Relaxed point defects in Zr3Ta2C2N2 (P-3m1)

Each is one defect in a periodic cell, named by the atoms that it adds and removes. Nearby atoms may have rearranged, and its site needn't be the most stable one. Unless it was free, the lattice is the bulk crystal's, which may come from another functional.

Cu in place of one Zr atom (C18CuN18Ta18Zr26), relaxed in r2SCAN:
81
Lattice="-9.6281 0 0 4.814 -8.3382 0 0 0 13.0021" pbc="T T T"
Zr -3.228 -5.593 0.008
Zr 0.004 -5.557 0.027
Zr 3.236 -5.618 0.013
Zr -1.566 -2.713 0.006
Zr 1.567 -2.726 0.013
Zr -6.458 0 0.008
Zr -3.132 0 0.006
N -3.16 -7.384 1.341
N -0.001 -7.415 1.289
N 3.143 -7.38 1.346
N -4.813 -4.636 1.293
N -1.608 -4.631 1.289
N 1.608 -4.63 1.292
N -3.209 -1.853 1.293
N -0.006 -1.926 1.346
N -6.422 -1.85 1.293
Zr -4.822 -6.505 2.696
Zr -6.424 -3.709 2.71
Zr -3.207 -3.709 2.713
Zr -8.044 -0.923 2.696
Zr -4.816 -0.923 2.713
Zr -1.59 -0.918 2.691
Zr -1.596 -6.48 2.755
Zr 1.587 -6.479 2.753
Zr -0.003 -3.724 2.753
C -3.217 -5.564 4.108
C -0.006 -5.563 4.133
C 3.211 -5.564 4.111
C -4.816 -2.781 4.113
C -1.606 -2.775 4.11
C 1.601 -2.776 4.111
C -6.427 -0.004 4.108
C -3.207 -0.003 4.11
C -0.003 -0.002 4.108
Ta -3.215 -7.415 5.264
Ta -0.003 -7.419 5.29
Ta 3.208 -7.414 5.265
Ta -4.817 -4.631 5.268
Ta -1.613 -4.631 5.29
Ta 1.606 -4.631 5.288
Ta -6.419 -1.856 5.268
Ta -3.214 -1.856 5.267
Ta -0.003 -1.853 5.265
Ta -4.815 -6.487 7.739
Ta -1.599 -6.482 7.737
Ta 1.602 -6.484 7.74
Ta -6.425 -3.71 7.72
Ta -3.206 -3.708 7.721
Ta 0 -3.709 7.74
Ta -8.026 -0.927 7.739
Ta -4.815 -0.922 7.721
Ta -1.605 -0.927 7.742
C -1.609 -8.336 8.897
C 1.61 -8.337 8.898
C -3.21 -5.564 8.897
C 0.001 -5.558 8.896
C 3.211 -5.566 8.899
C -4.819 -2.782 8.882
C -1.601 -2.776 8.898
C 1.599 -2.775 8.899
C 0 0 8.899
Zr -3.215 -7.415 10.293
Zr 0.003 -7.416 10.297
Zr 3.22 -7.424 10.311
Zr -4.814 -4.621 10.254
Zr -1.607 -4.628 10.298
Zr 1.61 -4.629 10.299
Zr -6.409 -1.858 10.254
Zr -3.224 -1.861 10.259
Zr -0.006 -1.837 10.311
N -1.605 -6.485 11.715
N 1.609 -6.487 11.716
N -4.822 -6.419 11.67
N -6.42 -3.707 11.722
N -3.206 -3.708 11.719
N 0.001 -3.701 11.716
N -7.97 -0.966 11.67
N -1.666 -0.962 11.673
N -4.814 -0.923 11.719
Cu -4.482 -8.146 12.808
Zr -4.815 -2.78 12.98

Cu in place of one Ta atom (C18CuN18Ta17Zr27), relaxed in r2SCAN:
81
Lattice="-9.6281 0 0 4.814 -8.3382 0 0 0 13.0021" pbc="T T T"
Zr -4.814 -2.779 0.005
Zr -6.418 0 0.005
Zr -3.21 0 0.005
N -3.21 -7.411 1.292
N 0 -7.416 1.297
N 3.21 -7.411 1.292
N -4.814 -4.633 1.292
N -1.609 -4.635 1.314
N 1.609 -4.635 1.314
N -6.415 -1.851 1.297
N -3.213 -1.851 1.297
N 0 -1.848 1.314
Zr -4.814 -6.485 2.712
Zr -1.604 -6.488 2.723
Zr 1.604 -6.488 2.723
Zr -6.416 -3.704 2.723
Zr -3.212 -3.704 2.723
Zr 0 -3.706 2.738
Zr -8.021 -0.925 2.723
Zr -4.814 -0.926 2.724
Zr -1.607 -0.925 2.723
C -1.614 -8.333 4.133
C 1.614 -8.333 4.133
C -3.207 -5.558 4.119
C 0 -5.559 4.115
C 3.207 -5.558 4.119
C -4.814 -2.79 4.133
C -1.604 -2.78 4.115
C 1.604 -2.78 4.115
C 0 -0.002 4.119
Ta -3.212 -7.41 5.273
Ta 0 -7.41 5.278
Ta 3.212 -7.41 5.273
Ta -4.814 -4.636 5.273
Ta -1.611 -4.636 5.277
Ta 1.611 -4.636 5.277
Ta -6.42 -1.854 5.278
Ta -3.208 -1.854 5.278
Ta 0 -1.845 5.277
Cu -4.814 -6.485 7.676
Ta -1.629 -6.462 7.74
Ta 1.629 -6.462 7.74
Ta -6.427 -3.739 7.74
Ta -3.201 -3.739 7.74
Ta 0 -3.706 7.722
Ta -8.056 -0.917 7.74
Ta -4.814 -0.926 7.745
Ta -1.572 -0.917 7.74
C -1.613 -8.333 8.878
C 1.613 -8.333 8.878
C 0 -5.565 8.874
C -3.168 -5.535 8.898
C 3.168 -5.535 8.898
C -8.018 -2.776 8.874
C -4.814 -2.789 8.878
C -1.61 -2.776 8.874
C 0 -0.047 8.898
Zr -3.229 -7.401 10.247
Zr 3.229 -7.401 10.247
Zr -4.814 -4.654 10.247
Zr 0 -7.404 10.278
Zr -1.576 -4.616 10.32
Zr 1.576 -4.616 10.32
Zr -6.425 -1.857 10.278
Zr -3.203 -1.857 10.278
Zr 0 -1.886 10.32
N -4.814 -6.485 11.682
N -1.616 -6.498 11.698
N 1.616 -6.498 11.698
N -6.402 -3.709 11.698
N -3.226 -3.709 11.698
N 0 -3.706 11.684
N -8.018 -0.911 11.698
N -4.814 -0.926 11.707
N -1.61 -0.911 11.698
Zr -4.814 -8.335 12.983
Zr -6.416 -5.56 12.983
Zr -3.212 -5.56 12.983
Zr 0 -5.536 12.996
Zr -1.585 -2.791 12.996
Zr 1.585 -2.791 12.996

Cu in place of one C atom (C17CuN18Ta18Zr27), relaxed in r2SCAN:
81
Lattice="-9.6281 0 0 4.814 -8.3382 0 0 0 13.0021" pbc="T T T"
Zr -4.811 -8.336 0.048
Zr 0.003 -5.557 0.013
Zr -4.811 -2.778 0
N -3.18 -7.395 1.299
N 0.003 -7.411 1.277
N 3.186 -7.395 1.299
N -4.811 -4.61 1.288
N -1.603 -4.63 1.277
N 1.609 -4.63 1.277
N -6.398 -1.861 1.288
N -3.224 -1.861 1.289
N 0.003 -1.882 1.299
Zr -4.811 -6.406 2.616
Zr -7.953 -0.964 2.616
Zr -1.669 -0.964 2.616
Zr -1.612 -6.489 2.717
Zr 1.618 -6.489 2.717
Zr -6.424 -3.709 2.722
Zr -3.198 -3.709 2.722
Zr 0.003 -3.692 2.717
Zr -4.811 -0.916 2.722
C -1.583 -8.336 4.122
C 1.589 -8.336 4.122
C 0.003 -5.557 4.096
C -6.425 -5.541 4.122
C -3.197 -5.541 4.122
C -8.011 -2.794 4.122
C -4.811 -2.778 4.115
C -1.611 -2.794 4.122
Cu -4.811 -8.336 4.234
Ta 0.003 -7.396 5.275
Ta -4.811 -4.649 5.26
Ta -1.589 -4.638 5.275
Ta 1.595 -4.638 5.275
Ta -6.432 -1.842 5.26
Ta -3.19 -1.842 5.26
Ta -3.027 -7.306 5.367
Ta 3.033 -7.306 5.367
Ta 0.003 -2.059 5.367
Ta -4.811 -6.487 7.743
Ta -1.591 -6.477 7.743
Ta 1.597 -6.477 7.743
Ta -6.42 -3.706 7.722
Ta -3.202 -3.706 7.722
Ta 0.003 -3.717 7.743
Ta -8.023 -0.923 7.743
Ta -4.811 -0.92 7.722
Ta -1.598 -0.923 7.743
C -4.811 -8.336 8.884
C -6.416 -5.553 8.899
C -3.205 -5.553 8.899
C 0.003 -5.557 8.923
C -8.017 -2.78 8.899
C -4.811 -2.778 8.884
C -1.605 -2.78 8.899
C -6.412 0 8.899
C -3.21 0 8.899
Zr -3.211 -7.413 10.29
Zr 0.003 -7.417 10.288
Zr 3.217 -7.413 10.29
Zr -4.811 -4.625 10.27
Zr -1.608 -4.627 10.288
Zr 1.614 -4.627 10.288
Zr -6.411 -1.854 10.27
Zr -3.211 -1.854 10.27
Zr 0.003 -1.846 10.29
N -4.811 -6.474 11.685
N -1.592 -6.478 11.699
N 1.598 -6.478 11.699
N -6.415 -3.704 11.693
N -3.207 -3.703 11.693
N 0.003 -3.715 11.699
N -8.012 -0.929 11.685
N -4.811 -0.926 11.693
N -1.61 -0.929 11.685
Zr -1.623 -8.333 12.999
Zr 1.629 -8.333 12.999
Zr -3.214 -5.577 12.999
Zr 3.22 -5.577 12.999
Zr -1.588 -2.761 12.999
Zr 1.594 -2.761 12.999

Cu in place of one N atom (C18CuN17Ta18Zr27), relaxed in r2SCAN:
81
Lattice="-9.6281 0 0 4.814 -8.3382 0 0 0 13.0021" pbc="T T T"
Zr -3.13 -5.513 0.077
Zr 3.136 -5.513 0.077
Zr 0.003 -0.087 0.077
N 0.002 -7.412 1.297
N -1.564 -4.609 1.347
N 1.57 -4.609 1.347
N -6.414 -1.85 1.297
N -3.209 -1.851 1.297
N 0.003 -1.894 1.347
N -3.177 -7.427 1.353
N 3.182 -7.427 1.354
N -4.811 -4.596 1.353
Zr -4.812 -6.484 2.708
Zr -1.603 -6.486 2.738
Zr 1.608 -6.486 2.738
Zr -6.414 -3.704 2.737
Zr -3.209 -3.704 2.738
Zr 0.003 -3.704 2.746
Zr -8.019 -0.923 2.737
Zr -4.811 -0.925 2.715
Zr -1.604 -0.923 2.738
C -6.418 -5.556 4.118
C -3.206 -5.557 4.118
C 0.003 -5.564 4.119
C -8.016 -2.775 4.12
C -4.812 -2.776 4.114
C -1.608 -2.775 4.119
C -9.626 -0.001 4.118
C -6.414 0 4.114
C -3.209 0 4.114
Ta -3.208 -7.409 5.272
Ta 0.002 -7.413 5.277
Ta 3.213 -7.41 5.272
Ta -4.812 -4.632 5.272
Ta -1.601 -4.63 5.285
Ta 1.606 -4.63 5.285
Ta -6.415 -1.851 5.277
Ta -3.209 -1.85 5.277
Ta 0.002 -1.853 5.285
Ta -4.81 -6.483 7.746
Ta -1.594 -6.473 7.701
Ta 1.601 -6.473 7.702
Ta -6.428 -3.703 7.702
Ta -3.193 -3.703 7.701
Ta 0.004 -3.704 7.745
Ta -8.025 -0.936 7.702
Ta -4.811 -0.925 7.698
Ta -1.595 -0.936 7.702
C -3.197 -5.552 8.866
C 0.004 -5.556 8.882
C 3.205 -5.552 8.866
C -8.02 -2.778 8.883
C -4.81 -2.763 8.853
C -1.6 -2.778 8.882
C -6.403 -0.005 8.853
C -3.219 -0.006 8.854
C 0.004 -0.008 8.866
Zr -3.113 -7.462 10.221
Zr 3.121 -7.463 10.22
Zr -4.81 -4.524 10.221
Zr 0.003 -7.397 10.281
Zr -1.62 -4.641 10.291
Zr 1.627 -4.641 10.291
Zr -6.426 -1.857 10.281
Zr -3.195 -1.857 10.281
Zr 0.003 -1.829 10.291
Cu -4.811 -6.483 11.672
N -1.56 -6.484 11.694
N 1.567 -6.484 11.695
N -6.436 -3.668 11.695
N -3.186 -3.667 11.694
N 0.003 -3.704 11.718
N -7.999 -0.96 11.695
N -1.622 -0.96 11.695
N -4.811 -0.925 11.719
Zr -1.638 -8.315 12.984
Zr 1.645 -8.315 12.984
Zr 0.003 -5.571 12.997
Zr -8.009 -2.771 12.997
Zr -4.811 -2.82 12.984
Zr -1.614 -2.77 12.997
